Relaxed point defects in Be2SnSiP4 (I-4)

Each is one defect in a periodic cell, named by the atoms that it adds and removes. Nearby atoms may have rearranged, and its site needn't be the most stable one. Unless it was free, the lattice is the bulk crystal's, which may come from another functional.

In in place of one Sn atom (Be12InP24Si6Sn5, charge -1), loosely relaxed in r2SCAN:
48
Lattice="2.631 -7.8929 -5.2697 2.631 7.8929 -5.2697 7.8929 -2.631 5.2697" pbc="T T T"
Be 5.288 -2.632 -7.917
Si 7.88 -0.027 -7.889
Be 5.246 2.617 -7.91
P 3.847 -3.783 -6.663
P 6.68 -1.479 -6.679
P 3.841 1.473 -6.672
Sn 5.267 -5.271 -5.27
Be 2.636 -2.626 -5.271
Be 7.878 -2.626 -5.297
In 5.262 -0.005 -5.267
Sn 10.512 -0.002 -5.258
Be 2.646 2.62 -5.296
Be 7.885 2.611 -5.263
Sn 5.267 5.247 -5.265
P 3.791 -6.708 -3.872
P 6.726 -3.823 -3.87
P 11.989 -3.825 -3.865
P 3.793 -1.443 -3.863
P 9.035 -1.447 -3.877
P 6.735 1.429 -3.859
P 3.796 3.806 -3.874
Be 7.892 -5.263 -2.643
Si 5.237 -2.628 -2.633
Si 10.53 -2.603 -2.621
Be 2.646 -0.025 -2.645
Be 7.89 0.01 -2.649
Si 5.291 2.623 -2.638
Si 10.527 2.626 -2.629
P 9.316 -9.364 -1.396
P 6.465 -6.426 -1.4
P 4.059 -4.123 -1.391
P 9.324 -4.101 -1.402
P 1.208 -1.159 -1.39
P 6.474 -1.161 -1.401
P 4.065 1.156 -1.401
P 9.323 1.153 -1.389
P 6.465 4.116 -1.386
Sn 7.899 -2.63 0.002
Be 5.271 -0.007 -0.017
Sn 7.897 2.638 -0.009
Be 10.519 5.251 -0.008
P 9.367 -6.455 1.39
P 6.425 -4.071 1.397
P 4.109 -1.19 1.391
P 9.375 -1.196 1.403
P 6.43 1.194 1.397
Be 5.262 -2.634 2.624
Si 7.903 0.002 2.644

In in place of one Sn atom (Be12InP24Si6Sn5, atomic moments summing to 0.6 μB), loosely relaxed in r2SCAN:
48
Lattice="2.631 -7.8929 -5.2697 2.631 7.8929 -5.2697 7.8929 -2.631 5.2697" pbc="T T T"
Be 5.266 -2.634 -7.922
Si 7.898 -0.014 -7.907
P 3.847 -3.782 -6.669
P 6.682 -1.491 -6.715
P 3.848 1.486 -6.709
Sn 5.265 -5.265 -5.275
Be 2.638 -2.628 -5.272
Be 7.889 2.619 -5.259
Be 7.865 -2.618 -5.249
In 5.259 0.001 -5.211
Be 2.652 2.603 -5.249
P 3.793 -6.708 -3.881
P 6.722 -3.829 -3.862
P 11.988 -3.815 -3.873
P 3.786 -1.454 -3.861
P 9.04 -1.434 -3.88
P 6.745 1.44 -3.857
P 3.803 3.81 -3.876
Be 2.636 -5.264 -2.653
Be 7.893 -5.266 -2.64
Si 5.238 -2.629 -2.627
Si 10.513 -2.617 -2.623
Be 2.644 -0.023 -2.638
Be 7.887 -0.005 -2.64
Si 5.277 2.616 -2.631
P 9.316 -9.369 -1.399
P 6.463 -6.421 -1.398
P 4.059 -4.124 -1.39
P 9.318 -4.106 -1.4
P 1.21 -1.16 -1.389
P 6.471 -1.161 -1.402
P 9.329 1.132 -1.409
P 4.061 1.152 -1.399
P 6.454 4.135 -1.406
Sn 7.888 -7.892 -0.003
Sn 2.64 -2.64 -0.002
Sn 7.895 -2.631 -0.003
Be 5.275 -0.006 -0.017
Sn 7.894 2.634 0.007
P 9.367 -6.454 1.386
P 6.426 -4.073 1.397
P 4.115 -1.194 1.382
P 9.367 -1.204 1.409
P 6.425 1.188 1.398
Si 7.905 -5.263 2.64
Be 5.269 -2.625 2.621
Si 7.902 0.003 2.649
Be 7.892 -2.64 5.26

O in place of one P atom (Be12OP23Si6Sn6, charge +1), loosely relaxed in r2SCAN:
48
Lattice="2.631 -7.8929 -5.2697 2.631 7.8929 -5.2697 7.8929 -2.631 5.2697" pbc="T T T"
Be 5.263 -2.665 -7.872
Be 4.95 2.954 -7.708
P 6.673 -1.405 -6.767
P 3.801 1.482 -6.67
P 3.81 -3.847 -6.596
Be 7.858 -2.624 -5.347
Sn 5.263 0.019 -5.295
Sn 10.454 -0.007 -5.333
Be 7.869 2.615 -5.307
Sn 5.275 5.242 -5.252
Sn 5.24 -5.371 -5.241
Be 2.971 -7.801 -5.023
O 4.24 -7.101 -4.089
P 6.688 -3.849 -3.884
P 3.778 -1.422 -3.905
P 9.008 -1.442 -3.895
P 6.718 1.439 -3.876
P 3.785 3.814 -3.856
P 12.056 -3.791 -3.815
Si 5.196 -7.869 -2.859
Be 7.889 -5.263 -2.659
Si 5.233 -2.615 -2.658
Si 10.503 -2.619 -2.657
Be 2.633 -0.005 -2.659
Be 7.878 0.002 -2.654
Si 5.258 2.632 -2.616
Si 10.463 2.691 -2.6
Be 7.94 5.266 -2.577
P 6.388 -6.424 -1.509
P 4.032 -4.12 -1.445
P 9.311 -4.099 -1.418
P 6.468 -1.168 -1.419
P 1.243 -1.145 -1.369
P 4.058 1.114 -1.392
P 9.291 1.177 -1.395
P 6.473 4.109 -1.392
P 9.42 -9.375 -1.269
Be 10.502 -5.249 -0.018
Sn 7.891 -2.626 -0.006
Be 5.294 -0.017 -0.015
Be 10.494 0.02 0.001
Sn 7.923 2.673 0.03
P 9.248 -6.381 1.352
P 6.384 -4.036 1.391
P 4.148 -1.216 1.398
P 9.354 -1.191 1.403
P 6.439 1.2 1.405
Si 7.879 -0.018 2.66

O in place of one P atom (Be12OP23Si6Sn6, charge -1), loosely relaxed in r2SCAN:
48
Lattice="2.631 -7.8929 -5.2697 2.631 7.8929 -5.2697 7.8929 -2.631 5.2697" pbc="T T T"
Be 5.59 -0.072 -10.274
Si 7.814 -0.201 -8.073
Be 5.248 -2.65 -7.915
P 3.925 1.508 -6.767
P 3.848 -3.725 -6.705
P 6.681 -1.536 -6.666
Be 7.915 -2.635 -5.282
Sn 5.297 0.013 -5.313
Be 2.673 2.638 -5.322
Sn 4.877 -5.255 -4.94
O 4.117 -7.651 -3.958
P 6.725 -3.785 -3.913
P 11.996 -3.825 -3.861
P 3.797 -1.379 -3.892
P 9.069 -1.393 -3.91
P 6.7 1.467 -3.86
P 3.802 3.826 -3.884
Be 7.847 -5.229 -2.689
Be 2.576 -5.023 -2.677
Si 5.309 -2.574 -2.674
Si 10.53 -2.598 -2.67
Be 7.899 0.03 -2.67
Be 2.66 0.054 -2.614
Si 5.201 2.629 -2.558
P 6.363 -6.484 -1.555
P 4.087 -4.092 -1.468
P 9.288 -4.044 -1.429
P 1.261 -1.184 -1.407
P 6.454 -1.083 -1.406
P 9.334 1.171 -1.421
P 6.499 4.104 -1.391
P 9.491 -9.389 -1.287
P 3.911 1.269 -1.255
Sn 7.878 -7.888 -0.114
Be 5.253 -5.297 -0.065
Be 10.528 -5.186 -0.079
Sn 2.692 -2.664 -0.006
Sn 7.885 -2.568 -0.014
Be 5.216 0.045 -0.016
Sn 7.904 2.626 0.009
P 9.324 -6.388 1.295
P 6.435 -4.07 1.359
P 4.207 -1.284 1.407
P 9.382 -1.161 1.389
P 6.411 1.197 1.405
Si 7.902 -5.235 2.619
Be 5.374 -2.67 2.682
Si 7.918 0.045 2.666

O in place of one P atom (Be12OP23Si6Sn6, atomic moments summing to 0.6 μB), loosely relaxed in r2SCAN:
48
Lattice="2.631 -7.8929 -5.2697 2.631 7.8929 -5.2697 7.8929 -2.631 5.2697" pbc="T T T"
Si 7.794 -0.092 -8.091
Be 5.26 -2.65 -7.902
Be 5.022 2.925 -7.765
P 3.825 -3.761 -6.679
P 6.678 -1.484 -6.704
P 3.842 1.482 -6.694
Be 7.897 -2.627 -5.314
Sn 5.283 0.005 -5.298
Sn 5.116 -5.295 -5.158
Be 2.953 -7.886 -4.993
O 4.116 -7.372 -3.962
P 6.732 -3.804 -3.899
P 3.789 -1.406 -3.896
P 9.044 -1.415 -3.901
P 6.719 1.45 -3.876
P 3.796 3.822 -3.874
P 12.015 -3.812 -3.839
Be 7.866 -5.253 -2.672
Si 5.277 -2.598 -2.672
Si 10.51 -2.616 -2.659
Be 7.89 0.015 -2.662
Be 2.648 0.021 -2.637
Si 5.243 2.633 -2.602
P 6.375 -6.463 -1.532
P 4.064 -4.116 -1.466
P 9.294 -4.079 -1.42
P 1.25 -1.161 -1.379
P 6.46 -1.127 -1.41
P 9.314 1.175 -1.409
P 6.491 4.109 -1.395
P 9.456 -9.376 -1.279
P 4.009 1.193 -1.348
Sn 7.853 -7.89 -0.086
Be 5.252 -5.294 -0.056
Be 10.521 -5.217 -0.049
Sn 2.67 -2.657 0.004
Sn 7.887 -2.6 -0.01
Be 5.252 0.012 -0.017
Be 10.519 0.013 -0.015
Sn 7.91 2.648 0.016
P 9.292 -6.382 1.329
P 6.407 -4.053 1.372
P 4.166 -1.244 1.405
P 9.365 -1.181 1.4
P 6.421 1.198 1.401
Si 7.867 -5.212 2.646
Be 5.342 -2.643 2.687
Si 7.897 0.017 2.659

O in place of one P atom (Be12OP23Si6Sn6, charge +1), loosely relaxed in HSE06:
48
Lattice="2.631 -7.8929 -5.2697 2.631 7.8929 -5.2697 7.8929 -2.631 5.2697" pbc="T T T"
Be 5.26 -2.66 -7.866
Be 4.941 2.964 -7.696
P 6.672 -1.404 -6.764
P 3.797 1.486 -6.662
P 3.805 -3.851 -6.597
Sn 5.252 -5.369 -5.255
Be 7.858 -2.621 -5.345
Sn 5.264 0.019 -5.293
Sn 10.448 -0.012 -5.333
Be 7.869 2.613 -5.309
Sn 5.27 5.248 -5.242
Be 2.977 -7.801 -5.026
O 4.248 -7.097 -4.095
P 6.69 -3.855 -3.883
P 3.772 -1.419 -3.907
P 9.007 -1.444 -3.89
P 6.727 1.431 -3.877
P 3.776 3.821 -3.853
P 12.063 -3.794 -3.822
Si 5.2 -7.871 -2.867
Be 7.887 -5.265 -2.654
Si 5.232 -2.614 -2.662
Si 10.509 -2.621 -2.658
Be 2.629 -0.012 -2.654
Be 7.883 0.001 -2.648
Si 5.263 2.633 -2.627
Si 10.459 2.692 -2.608
Be 7.941 5.264 -2.572
P 6.389 -6.426 -1.506
P 4.03 -4.115 -1.437
P 9.31 -4.1 -1.417
P 6.471 -1.17 -1.417
P 1.235 -1.148 -1.368
P 4.064 1.109 -1.402
P 9.293 1.181 -1.39
P 6.469 4.111 -1.391
P 9.424 -9.374 -1.269
Be 10.501 -5.25 -0.018
Sn 7.892 -2.632 0.001
Be 5.295 -0.017 -0.019
Be 10.49 0.022 0.007
Sn 7.923 2.68 0.028
P 9.247 -6.384 1.348
P 6.377 -4.033 1.388
P 4.159 -1.219 1.397
P 9.358 -1.197 1.407
P 6.434 1.209 1.398
Si 7.873 -0.017 2.649

O in place of one P atom (Be12OP23Si6Sn6, atomic moments summing to 0.6 μB), loosely relaxed in HSE06:
48
Lattice="2.631 -7.8929 -5.2697 2.631 7.8929 -5.2697 7.8929 -2.631 5.2697" pbc="T T T"
Si 7.8 -0.097 -8.092
Be 5.256 -2.647 -7.898
Be 5.015 2.928 -7.755
P 3.822 -3.762 -6.683
P 6.677 -1.486 -6.7
P 3.837 1.48 -6.688
Be 7.896 -2.627 -5.313
Sn 5.285 0.011 -5.29
Sn 5.138 -5.28 -5.172
Be 2.961 -7.893 -4.991
O 4.12 -7.385 -3.959
P 6.742 -3.807 -3.895
P 3.781 -1.402 -3.898
P 9.036 -1.413 -3.899
P 6.732 1.449 -3.876
P 3.789 3.825 -3.871
P 12.022 -3.815 -3.845
Be 7.865 -5.256 -2.666
Si 5.273 -2.599 -2.68
Si 10.511 -2.616 -2.668
Be 7.891 0.015 -2.655
Be 2.644 0.021 -2.636
Si 5.248 2.633 -2.612
P 6.375 -6.465 -1.526
P 4.063 -4.112 -1.46
P 9.293 -4.076 -1.418
P 1.243 -1.161 -1.383
P 6.456 -1.129 -1.412
P 4.011 1.193 -1.358
P 9.314 1.178 -1.403
P 6.488 4.111 -1.397
P 9.461 -9.374 -1.28
Sn 7.854 -7.896 -0.085
Be 5.255 -5.291 -0.057
Be 10.521 -5.218 -0.051
Sn 2.663 -2.654 0.007
Sn 7.884 -2.598 -0.005
Be 5.248 0.013 -0.021
Be 10.518 0.015 -0.012
Sn 7.906 2.648 0.02
P 9.294 -6.389 1.324
P 6.404 -4.049 1.376
P 4.174 -1.25 1.402
P 9.367 -1.181 1.401
P 6.411 1.201 1.397
Si 7.868 -5.216 2.639
Si 7.89 0.017 2.649
Be 5.342 -2.64 2.689

O in place of one P atom (Be12OP23Si6Sn6, charge -1), loosely relaxed in HSE06:
48
Lattice="2.631 -7.8929 -5.2697 2.631 7.8929 -5.2697 7.8929 -2.631 5.2697" pbc="T T T"
Be 5.592 -0.081 -10.274
Si 7.814 -0.202 -8.075
Be 5.248 -2.646 -7.91
P 3.918 1.503 -6.761
P 3.846 -3.725 -6.71
P 6.685 -1.538 -6.661
Be 7.916 -2.639 -5.282
Sn 5.299 0.012 -5.303
Be 2.672 2.641 -5.319
Sn 4.879 -5.246 -4.943
O 4.11 -7.661 -3.954
P 6.736 -3.798 -3.918
P 12.001 -3.831 -3.865
P 3.795 -1.378 -3.889
P 9.061 -1.39 -3.91
P 6.71 1.465 -3.86
P 3.797 3.83 -3.88
Be 7.843 -5.235 -2.679
Be 2.574 -5.024 -2.669
Si 5.319 -2.575 -2.685
Si 10.529 -2.6 -2.679
Be 7.898 0.031 -2.664
Be 2.662 0.056 -2.61
Si 5.201 2.624 -2.565
P 6.362 -6.492 -1.545
P 4.091 -4.086 -1.471
P 9.288 -4.043 -1.426
P 1.259 -1.182 -1.41
P 6.45 -1.081 -1.403
P 9.335 1.175 -1.419
P 6.497 4.105 -1.398
P 9.491 -9.383 -1.296
P 3.908 1.276 -1.252
Sn 7.884 -7.889 -0.109
Be 5.253 -5.296 -0.068
Be 10.533 -5.183 -0.082
Sn 2.685 -2.659 -0.001
Sn 7.885 -2.564 -0.011
Be 5.209 0.047 -0.016
Sn 7.897 2.625 0.012
P 9.336 -6.389 1.293
P 6.432 -4.067 1.355
P 4.21 -1.288 1.408
P 9.387 -1.163 1.391
P 6.399 1.201 1.403
Si 7.904 -5.236 2.61
Be 5.375 -2.667 2.68
Si 7.913 0.048 2.652
